Relaxed structures from a DFT study of an N vacancy near the interface of Si3N4 on Si(111)

They can include metastable forms and reference structures, such as a clean host or a free molecule. Learned potentials proposed many of the starting structures, and made any amorphous part.

A periodic cell (H25N82Si172, charge -1), relaxed in r2SCAN:
279
Lattice="11.5491 0 0 0 13.3358 0 -0.9832 0.6514 26.3475" pbc="T T T"
Si 7.506 6.535 0.438
Si 1.62 3.42 0.52
Si 3.563 6.893 0.577
Si 11.248 0.336 0.717
Si 5.308 3.605 0.707
Si 11.078 6.693 0.677
Si 1.759 10.131 0.664
Si 5.681 10.206 0.723
Si 3.5 0.202 0.786
Si 9.4 3.465 0.953
Si 9.329 10.243 0.955
Si 7.513 0.191 1.138
Si 1.585 5.698 1.263
Si 7.481 8.864 1.4
Si 11.294 8.978 1.373
Si 5.468 5.783 1.486
Si 3.681 9.082 1.451
Si 1.578 12.379 1.468
Si 5.48 12.416 1.544
Si 3.499 2.406 1.581
Si 7.316 2.498 1.562
Si 11.329 2.422 1.721
Si 9.304 5.672 1.713
Si 9.457 12.436 1.799
Si 1.676 5.684 3.71
Si 7.455 8.99 3.804
Si 11.322 9.045 3.783
Si 3.638 9.052 3.815
Si 3.569 2.408 3.925
Si 7.405 2.439 3.918
Si 5.517 5.757 3.871
Si 1.633 12.402 3.852
Si 5.493 12.419 3.886
Si 11.31 2.394 4.03
Si 9.305 5.703 4.015
Si 9.434 12.406 4.084
Si 1.694 7.909 4.553
Si 3.575 11.276 4.602
Si 7.429 11.258 4.602
Si 1.678 1.266 4.74
Si 5.503 1.301 4.697
Si 3.578 4.634 4.659
Si 11.303 4.637 4.679
Si 5.528 7.958 4.676
Si 9.393 7.952 4.654
Si 11.337 11.238 4.721
Si 9.335 1.318 4.751
Si 7.385 4.619 4.764
Si 1.698 7.915 6.943
Si 3.595 11.279 6.949
Si -0.255 4.609 7.036
Si 3.602 4.604 7.041
Si 5.517 7.957 7.031
Si 9.377 7.951 7.008
Si 7.417 11.284 6.977
Si 1.684 1.277 7.088
Si 5.522 1.297 7.054
Si 9.34 1.292 7.1
Si 7.419 4.609 7.095
Si -0.229 11.292 7.052
Si 1.695 10.151 7.726
Si 9.354 10.185 7.728
Si -0.234 6.831 7.769
Si 3.607 6.814 7.815
Si 7.433 6.844 7.807
Si 5.5 10.189 7.798
Si 3.618 13.474 7.794
Si -0.259 0.194 7.859
Si 1.659 3.516 7.858
Si 5.523 3.505 7.903
Si 9.354 3.504 7.879
Si 7.409 13.494 7.87
Si 1.696 10.182 10.048
Si 9.353 10.184 10.047
Si -0.228 6.82 10.114
Si 3.637 13.463 10.129
Si 1.649 3.519 10.233
Si 3.631 6.788 10.182
Si 7.416 6.831 10.153
Si 5.499 10.19 10.164
Si -0.251 13.56 10.225
Si 5.563 3.504 10.278
Si 9.346 3.478 10.253
Si 7.402 13.486 10.264
Si -0.248 9.081 10.719
Si 3.605 2.352 10.846
Si 3.563 9.027 10.847
Si 7.446 9.067 10.849
Si 9.359 5.741 10.877
Si 1.698 12.398 10.881
Si 9.375 12.371 10.89
Si 1.685 5.756 11.02
Si -0.277 2.448 11.132
Si 5.549 5.724 11.124
Si 5.476 12.361 11.118
Si 7.446 2.346 11.177
Si -0.271 9.085 13.005
Si 3.595 2.344 13.138
Si 9.36 5.811 13.193
Si 3.483 9.048 13.159
Si 7.399 9.084 13.167
Si 9.385 12.348 13.21
Si 1.678 12.454 13.217
Si 1.777 5.808 13.408
Si 7.468 2.305 13.645
Si -0.299 2.578 13.563
Si 5.596 5.734 13.568
Si 5.405 12.317 13.56
Si 9.368 8.053 13.877
Si -0.194 11.257 13.89
Si 1.656 1.363 14.044
Si 5.437 8.091 14.018
Si 7.456 11.249 14.031
Si 3.641 4.476 14.088
Si 1.533 8.066 14.081
Si -0.252 5.04 14.214
Si 3.393 11.124 14.183
Si 9.534 1.071 14.296
Si 5.307 1.21 14.342
Si 7.642 4.656 14.335
H 7.642 11.044 15.5
N 9.686 8.231 15.592
N 5.388 8.7 15.642
N 0.158 11.232 15.629
N 3.522 3.866 15.688
N 1.938 1.449 15.755
H 7.072 2.116 15.77
N -0.542 5.877 15.831
N 1.042 8.438 15.803
N 3.004 10.46 15.825
N 9.848 13.585 15.852
N 8.105 4.8 16.027
H 9.366 9.118 15.973
N 4.766 1.223 16.075
H 6.14 8.356 16.236
Si 3.331 2.235 16.322
Si -0.419 7.623 16.317
Si 1.333 10.115 16.33
H 1.522 0.77 16.398
Si 9.727 5.003 16.649
Si 4.298 9.571 16.643
H -0.288 3.174 16.664
Si -0.583 12.401 16.662
N 7.155 2.226 16.78
N 10.281 3.375 16.83
Si 7.112 3.92 17.234
Si 8.753 13.345 17.18
Si 4.038 4.389 17.265
N 7.031 12.997 17.261
Si 5.941 1.14 17.374
N 5.645 4.605 17.48
H 3.241 7.619 17.52
H 8.208 7.861 17.529
N 9.661 11.89 17.639
H 3.515 12.431 17.598
H 2.028 5.46 17.665
N 5.208 10.57 17.696
N 3.654 8.504 17.805
N 0.638 13.058 17.75
N 3.263 2.877 17.898
N 2.976 5.545 18.017
N 10.847 8.157 18.043
N 0.998 10.409 18.026
Si 6.604 11.497 18.046
H 0.303 0.563 18.217
N 9.583 5.798 18.172
Si 9.646 2.687 18.257
N 9.368 1.02 18.417
Si 9.287 7.425 18.407
N 7.844 10.35 18.52
N 3.217 12.165 18.531
N 8.169 3.584 18.608
Si 1.55 11.943 18.731
N 5.144 1.429 19.02
H 9.96 5.323 18.985
Si 0.092 9.341 19.037
H 0.145 3.488 19.125
Si 9.24 11.207 19.117
Si 4.447 11.155 19.2
Si 4.447 8.379 19.311
N -0.584 2.837 19.39
N 6.136 8.104 19.362
H 7.331 1.06 19.549
Si 3.779 2.554 19.457
N 5.885 12.066 19.494
Si 3.114 5.579 19.729
Si 7.346 9.247 19.677
Si 8.693 0.65 19.936
H 1.648 1.766 19.929
N 8.486 7.777 19.989
N 10.351 10.17 19.987
Si 7.776 4.141 20.141
N 3.732 7.123 20.167
Si 5.601 13.585 20.187
N 4.083 4.162 20.269
N 6.618 5.401 20.273
N 1.188 8.999 20.347
N 4.122 9.805 20.282
N 8.585 12.314 20.288
N 1.543 6.105 20.449
N 2.469 1.963 20.498
Si 6.842 7.001 20.465
N 1.504 11.965 20.467
Si 2.2 7.678 20.812
H 9.087 7.883 20.817
N 9.278 4.451 20.872
Si 10.397 3.116 20.973
N 9.192 1.778 21.154
N 6.768 3.21 21.215
Si 5.524 4.413 21.235
N 7.177 9.942 21.205
N 4.38 12.972 21.283
Si 1.351 10.48 21.389
N 6.606 0.636 21.591
Si 2.778 12.506 21.645
N 0.346 3.888 21.693
Si 7.718 11.556 21.703
Si 0.619 5.551 21.751
Si 10.196 10.127 21.762
Si 7.642 1.963 21.984
N 6.55 7.349 22.131
Si 3.741 9.61 22.059
Si 2.118 1.964 22.212
N 10.667 6.245 22.241
Si 9.425 5.036 22.435
N 2.674 8.214 22.39
N 2.737 10.919 22.352
Si 6.593 8.968 22.538
N 0.133 10.399 22.526
N 9.108 11.199 22.587
Si 5.497 13.148 22.594
N 9.543 8.723 22.67
N 2.445 13.678 22.795
N 5.213 5.007 22.874
N 6.504 11.873 23.01
H 2.47 5.346 23.117
N 5.059 9.513 23.075
N 0.668 1.998 23.199
N 3.384 2.705 23.239
N 1.562 5.797 23.224
N 8.058 5.443 23.262
N 10.034 3.677 23.363
Si 6.522 6.114 23.399
Si 0.19 3.623 23.464
Si 10.345 7.395 23.482
N 7.87 1.971 23.68
Si 1.862 7.466 23.758
Si 8.88 9.929 23.759
N 4.996 0.608 24.027
Si 3.326 1.095 24.047
Si 4.437 3.87 23.999
N 0.295 8.102 24.078
N 7.273 9.539 24.066
Si 5.919 10.637 24.071
Si 0.134 9.848 24.178
Si 6.412 1.563 24.564
Si 9.196 2.79 24.582
Si 0.619 1.782 24.906
N 5.668 3.028 24.871
Si 8.644 5.959 24.888
H 3.793 7.875 24.931
N 10.129 10.119 24.888
H 2.018 11.027 24.97
N 6.915 6.589 25.111
N 0.668 3.549 25.174
H 6.363 3.715 25.165
N 2.846 7.583 25.16
H 4.966 12.255 25.234
N 10.393 1.529 25.347
H 3.337 5.537 25.326
N 1.109 10.699 25.273
H 10.109 11.03 25.326
N 2.188 1.04 25.396
N 3.902 4.697 25.389
N 5.037 11.246 25.376
N 8.711 4.205 25.571
H 7.716 13.336 25.593
N 7.094 0.754 25.853
H 8.16 11.264 25.86

A periodic cell (H25N82Si172, charge -1), relaxed in r2SCAN:
279
Lattice="11.5491 0 0 0 13.3358 0 -0.9832 0.6514 26.3475" pbc="T T T"
Si 11.183 6.798 0.165
Si 7.393 6.5 0.42
Si 1.598 3.371 0.488
Si 3.636 6.904 0.557
Si 11.237 0.251 0.745
Si 5.278 3.587 0.717
Si 1.833 10.212 0.664
Si 5.7 10.183 0.718
Si 3.498 0.187 0.77
Si 9.36 10.204 0.926
Si 9.338 3.236 1.022
Si 1.612 5.711 1.064
Si 7.47 0.137 1.159
Si 9.423 5.607 1.222
Si 11.391 9.009 1.252
Si 7.492 8.834 1.379
Si 5.453 5.751 1.542
Si 3.701 9.076 1.454
Si 1.603 12.393 1.517
Si 3.484 2.381 1.572
Si 7.241 2.425 1.638
Si 5.45 12.374 1.56
Si 11.348 2.348 1.72
Si 9.43 12.388 1.804
Si 1.65 5.693 3.593
Si 9.373 5.735 3.709
Si 11.338 9.022 3.702
Si 3.64 9.045 3.813
Si 7.463 8.972 3.78
Si 3.551 2.382 3.916
Si 5.517 5.733 3.89
Si 1.635 12.395 3.882
Si 5.481 12.399 3.898
Si 7.373 2.411 3.962
Si 11.301 2.382 4.023
Si 9.425 12.382 4.083
Si 1.691 7.891 4.513
Si 3.548 4.625 4.6
Si 7.471 4.647 4.647
Si 11.284 4.651 4.587
Si 9.417 7.921 4.575
Si 7.422 11.236 4.6
Si 3.571 11.259 4.621
Si 5.474 1.279 4.721
Si 9.327 1.299 4.743
Si 5.534 7.946 4.664
Si 11.332 11.203 4.687
Si 1.663 1.258 4.754
Si 1.696 7.896 6.912
Si 9.389 7.934 6.945
Si -0.255 4.609 6.966
Si 3.583 4.597 6.993
Si 7.46 4.619 7.002
Si 5.524 7.947 7.018
Si -0.231 11.266 7.023
Si 3.594 11.265 6.961
Si 7.417 11.27 6.973
Si 1.679 1.268 7.095
Si 5.509 1.28 7.064
Si 9.34 1.278 7.091
Si -0.236 6.816 7.741
Si 1.69 10.13 7.71
Si 9.357 10.161 7.703
Si 1.648 3.514 7.831
Si 5.541 3.518 7.827
Si 9.364 3.501 7.842
Si 3.607 6.801 7.788
Si 7.45 6.834 7.772
Si 5.503 10.175 7.798
Si -0.264 13.507 7.843
Si 3.608 13.461 7.807
Si 7.408 13.482 7.866
Si 1.692 10.164 10.033
Si 9.356 10.168 10.026
Si -0.231 6.804 10.093
Si 7.426 6.818 10.124
Si 3.632 13.454 10.137
Si 1.647 3.512 10.211
Si 5.577 3.505 10.223
Si 9.351 3.472 10.225
Si 3.631 6.772 10.159
Si 5.502 10.177 10.16
Si -0.255 13.541 10.212
Si 7.404 13.476 10.261
Si -0.25 9.062 10.709
Si 3.616 2.356 10.821
Si 3.562 9.011 10.83
Si 7.452 9.052 10.832
Si 9.359 5.727 10.874
Si 1.693 12.38 10.873
Si 9.373 12.354 10.885
Si 1.685 5.745 11.003
Si -0.277 2.435 11.111
Si 5.557 5.712 11.098
Si 5.477 12.35 11.115
Si 7.451 2.345 11.161
Si -0.273 9.067 12.998
Si 3.614 2.346 13.119
Si 3.48 9.031 13.142
Si 9.357 5.792 13.198
Si 7.405 9.068 13.15
Si 9.384 12.332 13.207
Si 1.674 12.436 13.208
Si 1.776 5.792 13.394
Si -0.292 2.559 13.549
Si 5.602 5.719 13.549
Si 5.406 12.308 13.556
Si 7.477 2.302 13.651
Si 9.37 8.036 13.877
Si -0.197 11.238 13.886
Si 1.673 1.353 14.017
Si 5.44 8.074 13.986
Si 7.454 11.231 14.025
Si 3.645 4.472 14.088
Si 1.531 8.047 14.072
Si -0.25 5.022 14.208
Si 3.391 11.108 14.168
Si 9.543 1.054 14.296
Si 5.325 1.207 14.333
Si 7.639 4.651 14.368
H 7.641 11.022 15.495
N 9.682 8.212 15.597
N 5.392 8.674 15.611
N 0.149 11.204 15.628
N 1.961 1.438 15.726
N 3.526 3.877 15.694
H 7.121 2.176 15.824
N -0.54 5.858 15.828
N 1.04 8.413 15.798
N 3.003 10.434 15.809
N 9.861 13.581 15.861
H 9.367 9.102 15.974
N 4.784 1.23 16.062
N 8.093 4.809 16.07
H 6.145 8.329 16.203
Si 3.342 2.234 16.306
Si -0.422 7.603 16.319
Si 1.333 10.088 16.321
H 1.54 0.764 16.37
Si 4.313 9.553 16.614
H -0.306 3.145 16.693
Si 9.728 4.996 16.659
Si -0.578 12.386 16.657
N 7.153 2.264 16.839
N 10.278 3.379 16.894
Si 8.784 13.37 17.207
Si 7.096 3.952 17.309
Si 4.005 4.389 17.292
N 7.061 13.012 17.256
Si 5.945 1.149 17.373
N 5.611 4.624 17.522
H 3.215 7.622 17.502
H 8.195 7.82 17.546
H 3.525 12.399 17.54
N 5.24 10.556 17.647
H 1.945 5.366 17.681
N 9.682 11.909 17.674
N 0.664 13.042 17.718
N 3.674 8.486 17.781
N 3.243 2.857 17.886
N 1.004 10.38 18.022
Si 6.631 11.492 18.015
N 2.878 5.497 18.056
N 10.846 8.147 18.052
H 0.313 0.532 18.198
N 9.611 5.791 18.184
Si 9.643 2.734 18.341
N 9.407 1.05 18.446
Si 9.289 7.412 18.418
N 7.864 10.345 18.53
N 3.234 12.136 18.476
N 8.166 3.626 18.698
Si 1.571 11.918 18.693
H 10.173 5.378 18.92
N 5.115 1.419 19.001
Si 0.095 9.326 19.049
Si 4.469 11.136 19.149
Si 9.254 11.207 19.144
H 0.156 3.521 19.246
Si 4.441 8.346 19.294
N 6.137 8.095 19.379
H 7.335 1.061 19.519
Si 3.734 2.536 19.451
N -0.634 2.949 19.514
N 5.895 12.052 19.454
Si 7.354 9.239 19.682
Si 3.03 5.546 19.771
Si 8.69 0.67 19.946
H 1.647 1.592 19.92
N 8.487 7.759 20.006
N 10.355 10.147 20.016
N 3.689 7.092 20.127
Si 5.566 13.563 20.142
Si 7.789 4.191 20.243
N 4.148 9.798 20.24
N 4.033 4.132 20.274
N 6.574 5.402 20.302
N 8.6 12.326 20.31
N 1.192 8.983 20.365
N 1.522 11.949 20.42
N 2.406 1.966 20.485
Si 6.833 6.995 20.487
N 1.498 6.096 20.62
H 9.093 7.864 20.826
Si 2.21 7.669 20.852
Si 10.334 3.194 21.094
N 9.254 4.578 21.056
N 9.135 1.829 21.158
Si 5.472 4.394 21.232
N 7.237 9.918 21.221
N 4.361 12.921 21.23
N 6.75 3.231 21.267
Si 1.386 10.477 21.358
N 6.541 0.632 21.529
Si 2.768 12.492 21.603
Si 7.756 11.541 21.711
Si 10.239 10.114 21.805
N 0.317 3.933 21.877
Si 7.572 1.925 21.97
Si 0.665 5.586 22.045
Si 3.817 9.644 22.015
Si 2.034 1.936 22.204
N 6.568 7.337 22.16
N 2.769 10.916 22.319
N 2.807 8.253 22.36
N 0.177 10.499 22.504
Si 5.477 13.105 22.54
Si 6.653 8.96 22.567
N 9.137 11.18 22.598
Si 9.38 5.028 22.693
N 2.398 13.647 22.745
N -0.838 6.167 22.802
N 9.668 8.716 22.833
N 5.127 4.974 22.859
N 6.544 11.887 22.995
H 2.677 5.559 23.101
N 5.125 9.549 23.053
N 0.557 1.86 23.186
N 3.296 2.66 23.234
N 1.759 5.933 23.348
N 9.888 3.512 23.439
Si 6.396 6.1 23.413
Si 0.039 3.451 23.532
N 7.973 5.43 23.463
N 7.776 1.752 23.65
Si 2.075 7.596 23.79
Si 10.569 7.566 23.826
Si 8.952 9.969 23.828
Si 3.275 1.038 24.009
Si 4.357 3.817 23.995
N 4.925 13.85 23.977
N 0.555 8.317 24.11
N 7.332 9.546 24.098
Si 5.969 10.652 24.075
Si 0.274 10.045 24.171
Si 6.316 1.448 24.553
Si 9.066 2.497 24.597
N 5.566 2.918 24.83
Si 0.569 1.626 24.897
N 10.25 10.29 24.892
H 4.045 7.859 25.005
H 2.135 11.225 25.014
N 6.496 6.434 25.127
N 0.607 3.416 25.175
H 6.258 3.558 25.216
Si 8.106 5.471 25.222
N 3.059 7.695 25.183
H 4.931 12.234 25.214
N 10.349 1.347 25.348
H 3.298 5.481 25.331
N 1.203 10.927 25.273
H 10.213 11.225 25.282
N 2.16 0.947 25.374
N 3.836 4.626 25.401
N 5.064 11.234 25.376
N 8.364 3.716 25.627
H 7.584 13.219 25.61
H 8.169 11.266 25.841
N 6.991 0.663 25.861

A periodic cell (H25N82Si172, net moment 1 μB), relaxed in r2SCAN:
279
Lattice="11.5491 0 0 0 13.3358 0 -0.9832 0.6514 26.3475" pbc="T T T"
Si 11.209 6.765 0.216
Si 1.618 3.362 0.493
Si 7.38 6.509 0.457
Si 3.644 6.921 0.55
Si 5.27 3.593 0.713
Si 1.812 10.214 0.655
Si 5.694 10.199 0.706
Si 3.497 0.176 0.771
Si 11.227 0.262 0.751
Si 9.344 10.21 0.91
Si 9.328 3.252 1.047
Si 1.642 5.689 1.086
Si 7.479 0.151 1.155
Si 11.362 9.004 1.249
Si 9.394 5.631 1.324
Si 7.478 8.847 1.379
Si 3.692 9.092 1.446
Si 1.589 12.396 1.527
Si 3.49 2.369 1.581
Si 5.434 5.748 1.56
Si 5.457 12.386 1.559
Si 7.229 2.437 1.656
Si 11.352 2.371 1.729
Si 9.428 12.391 1.806
Si 1.665 5.691 3.61
Si 11.337 9.013 3.703
Si 9.38 5.708 3.77
Si 3.64 9.05 3.808
Si 7.456 8.975 3.782
Si 3.558 2.38 3.923
Si 5.512 5.737 3.904
Si 1.64 12.393 3.889
Si 5.485 12.399 3.897
Si 7.372 2.402 3.977
Si 11.309 2.372 4.033
Si 9.426 12.378 4.085
Si 1.698 7.893 4.517
Si 3.555 4.618 4.618
Si 11.31 4.635 4.607
Si 9.41 7.921 4.571
Si 7.423 11.238 4.606
Si 3.577 11.261 4.623
Si 5.474 1.273 4.734
Si 7.454 4.635 4.664
Si 5.529 7.95 4.671
Si 11.336 11.203 4.686
Si 1.672 1.254 4.762
Si 9.33 1.294 4.752
Si 1.699 7.901 6.918
Si 9.389 7.927 6.949
Si -0.253 4.612 6.986
Si 3.586 4.601 7.008
Si 7.464 4.623 7.02
Si 5.523 7.954 7.025
Si -0.228 11.264 7.024
Si 3.598 11.271 6.963
Si 7.417 11.273 6.979
Si 1.682 1.27 7.102
Si 5.511 1.282 7.075
Si 9.342 1.279 7.099
Si -0.232 6.821 7.748
Si 1.696 10.135 7.712
Si 9.357 10.161 7.698
Si 1.652 3.515 7.841
Si 5.543 3.52 7.837
Si 3.609 6.806 7.797
Si 7.447 6.839 7.78
Si 5.503 10.181 7.804
Si -0.261 13.507 7.845
Si 3.611 13.465 7.814
Si 9.367 3.501 7.853
Si 7.41 13.486 7.874
Si 1.699 10.175 10.034
Si 9.358 10.172 10.024
Si -0.228 6.813 10.101
Si 7.427 6.828 10.133
Si 3.636 13.464 10.143
Si 1.649 3.522 10.22
Si 5.581 3.516 10.232
Si 9.354 3.481 10.235
Si 3.633 6.782 10.169
Si 5.502 10.188 10.165
Si -0.252 13.548 10.215
Si 7.407 13.486 10.268
Si -0.243 9.074 10.704
Si 3.619 2.367 10.825
Si 3.565 9.021 10.836
Si 7.452 9.064 10.833
Si 9.36 5.737 10.88
Si 1.696 12.39 10.874
Si 9.377 12.36 10.881
Si 1.687 5.755 11.011
Si -0.274 2.444 11.116
Si 5.56 5.723 11.108
Si 5.479 12.361 11.121
Si 7.453 2.356 11.168
Si -0.266 9.086 12.989
Si 3.617 2.365 13.124
Si 3.481 9.047 13.149
Si 7.403 9.089 13.15
Si 9.356 5.817 13.203
Si 9.386 12.349 13.204
Si 1.678 12.455 13.208
Si 1.777 5.811 13.403
Si -0.289 2.584 13.552
Si 5.606 5.737 13.561
Si 5.409 12.326 13.56
Si 7.48 2.325 13.657
Si 9.374 8.068 13.864
Si -0.193 11.257 13.88
Si 1.674 1.372 14.017
Si 5.441 8.093 13.995
Si 7.457 11.251 14.023
Si 3.647 4.491 14.094
Si 1.53 8.067 14.078
Si -0.253 5.053 14.216
Si 3.395 11.127 14.168
Si 9.544 1.078 14.285
Si 5.329 1.226 14.336
Si 7.646 4.676 14.383
H 7.646 11.041 15.492
N 9.696 8.262 15.567
N 5.394 8.689 15.62
N 0.156 11.231 15.619
N 1.965 1.454 15.725
N 3.531 3.891 15.699
H 7.124 2.194 15.825
N -0.543 5.889 15.828
N 1.038 8.436 15.796
N 3.008 10.455 15.806
N 9.86 13.61 15.849
H 9.319 9.108 15.981
N 4.79 1.249 16.065
N 8.099 4.833 16.085
H 6.141 8.337 16.216
Si 3.345 2.249 16.31
Si -0.437 7.639 16.326
Si 1.336 10.109 16.313
H 1.543 0.778 16.369
Si 4.312 9.57 16.619
Si -0.577 12.412 16.642
H -0.3 3.167 16.676
Si 9.738 5.029 16.676
N 7.165 2.275 16.84
N 10.285 3.401 16.879
Si 8.78 13.395 17.194
Si 7.105 3.966 17.315
Si 4.011 4.401 17.296
N 7.059 13.027 17.267
Si 5.952 1.164 17.373
N 5.617 4.624 17.538
H 3.204 7.651 17.506
H 8.272 7.771 17.463
N 5.232 10.582 17.65
N 9.678 11.934 17.649
H 3.529 12.433 17.553
H 1.952 5.394 17.678
N 0.662 13.064 17.713
N 3.665 8.512 17.789
N 3.245 2.868 17.893
N 10.838 8.166 18.047
N 1.011 10.402 18.014
Si 6.631 11.501 18.022
N 2.884 5.507 18.061
H 0.317 0.558 18.19
N 9.651 5.798 18.211
Si 9.654 2.75 18.321
N 9.416 1.067 18.438
Si 9.268 7.415 18.481
N 7.866 10.356 18.517
N 3.234 12.167 18.487
N 8.18 3.634 18.701
Si 1.569 11.941 18.684
H 10.277 5.411 18.907
N 5.125 1.436 19.008
Si 0.096 9.336 19.02
Si 4.466 11.152 19.148
Si 9.245 11.228 19.107
H 0.169 3.542 19.217
Si 4.439 8.362 19.302
N 6.112 8.114 19.396
H 7.349 1.094 19.535
Si 3.747 2.554 19.455
N -0.61 2.958 19.49
N 5.899 12.06 19.47
Si 7.409 9.193 19.651
Si 3.037 5.562 19.771
Si 8.706 0.686 19.936
H 1.639 1.662 19.918
N 8.487 7.787 19.986
N 10.377 10.209 19.984
N 3.669 7.113 20.13
Si 5.567 13.575 20.143
Si 7.808 4.208 20.24
N 4.121 9.822 20.244
N 4.048 4.154 20.283
N 6.61 5.425 20.316
N 8.602 12.34 20.296
Si 6.937 7.022 20.442
N 1.18 8.999 20.354
N 1.514 11.97 20.419
N 2.414 1.983 20.493
N 1.488 6.101 20.622
Si 2.19 7.682 20.838
Si 10.354 3.196 21.06
N 9.273 4.569 21.075
N 9.161 1.833 21.163
Si 5.498 4.422 21.223
N 7.217 9.927 21.194
N 4.359 12.943 21.238
N 6.767 3.246 21.267
Si 1.385 10.489 21.334
N 6.549 0.642 21.534
Si 2.762 12.511 21.599
Si 10.252 10.205 21.723
Si 7.72 11.545 21.664
N 0.317 3.931 21.887
Si 7.586 1.938 21.96
Si 0.679 5.584 22.046
Si 3.789 9.668 22
Si 2.041 1.949 22.207
N 6.603 7.349 22.157
H 9.062 8.086 22.232
N 2.744 10.937 22.327
N 2.783 8.274 22.352
Si 6.593 8.98 22.511
N 0.163 10.483 22.489
Si 5.478 13.119 22.539
N 9.114 11.165 22.566
Si 9.406 5.016 22.703
N -0.818 6.157 22.841
N 9.667 8.654 22.832
N 2.404 13.661 22.753
N 5.162 4.987 22.87
N 6.539 11.889 22.985
H 2.689 5.553 23.113
N 5.087 9.559 23.051
N 0.56 1.861 23.195
N 3.301 2.675 23.247
N 1.772 5.932 23.354
Si 6.421 6.127 23.398
Si 0.045 3.452 23.542
N 9.899 3.535 23.494
N 8.02 5.477 23.494
N 7.78 1.781 23.65
Si 2.095 7.597 23.777
Si 8.905 9.977 23.796
Si 10.629 7.5 23.924
Si 3.283 1.051 24.012
Si 4.37 3.832 23.996
N 4.934 13.857 23.987
N 0.569 8.319 24.121
N 7.305 9.534 24.064
Si 5.955 10.657 24.057
Si 0.276 10.041 24.15
Si 6.322 1.461 24.55
Si 9.072 2.501 24.602
N 10.227 10.206 24.835
Si 0.576 1.628 24.901
N 5.555 2.917 24.852
H 4.027 8.005 25.003
H 2.04 11.359 24.982
N 0.625 3.415 25.185
Si 8.051 5.427 25.228
N 6.533 6.412 25.166
N 3.075 7.7 25.176
H 4.936 12.243 25.2
H 6.226 3.558 25.268
H 3.404 5.561 25.319
N 1.154 10.957 25.26
H 10.181 11.123 25.265
N 2.162 0.94 25.379
N 10.344 1.361 25.359
N 3.858 4.66 25.399
N 5.074 11.245 25.371
N 8.358 3.741 25.644
H 7.603 13.247 25.607
H 8.177 11.259 25.816
N 7.024 0.702 25.862
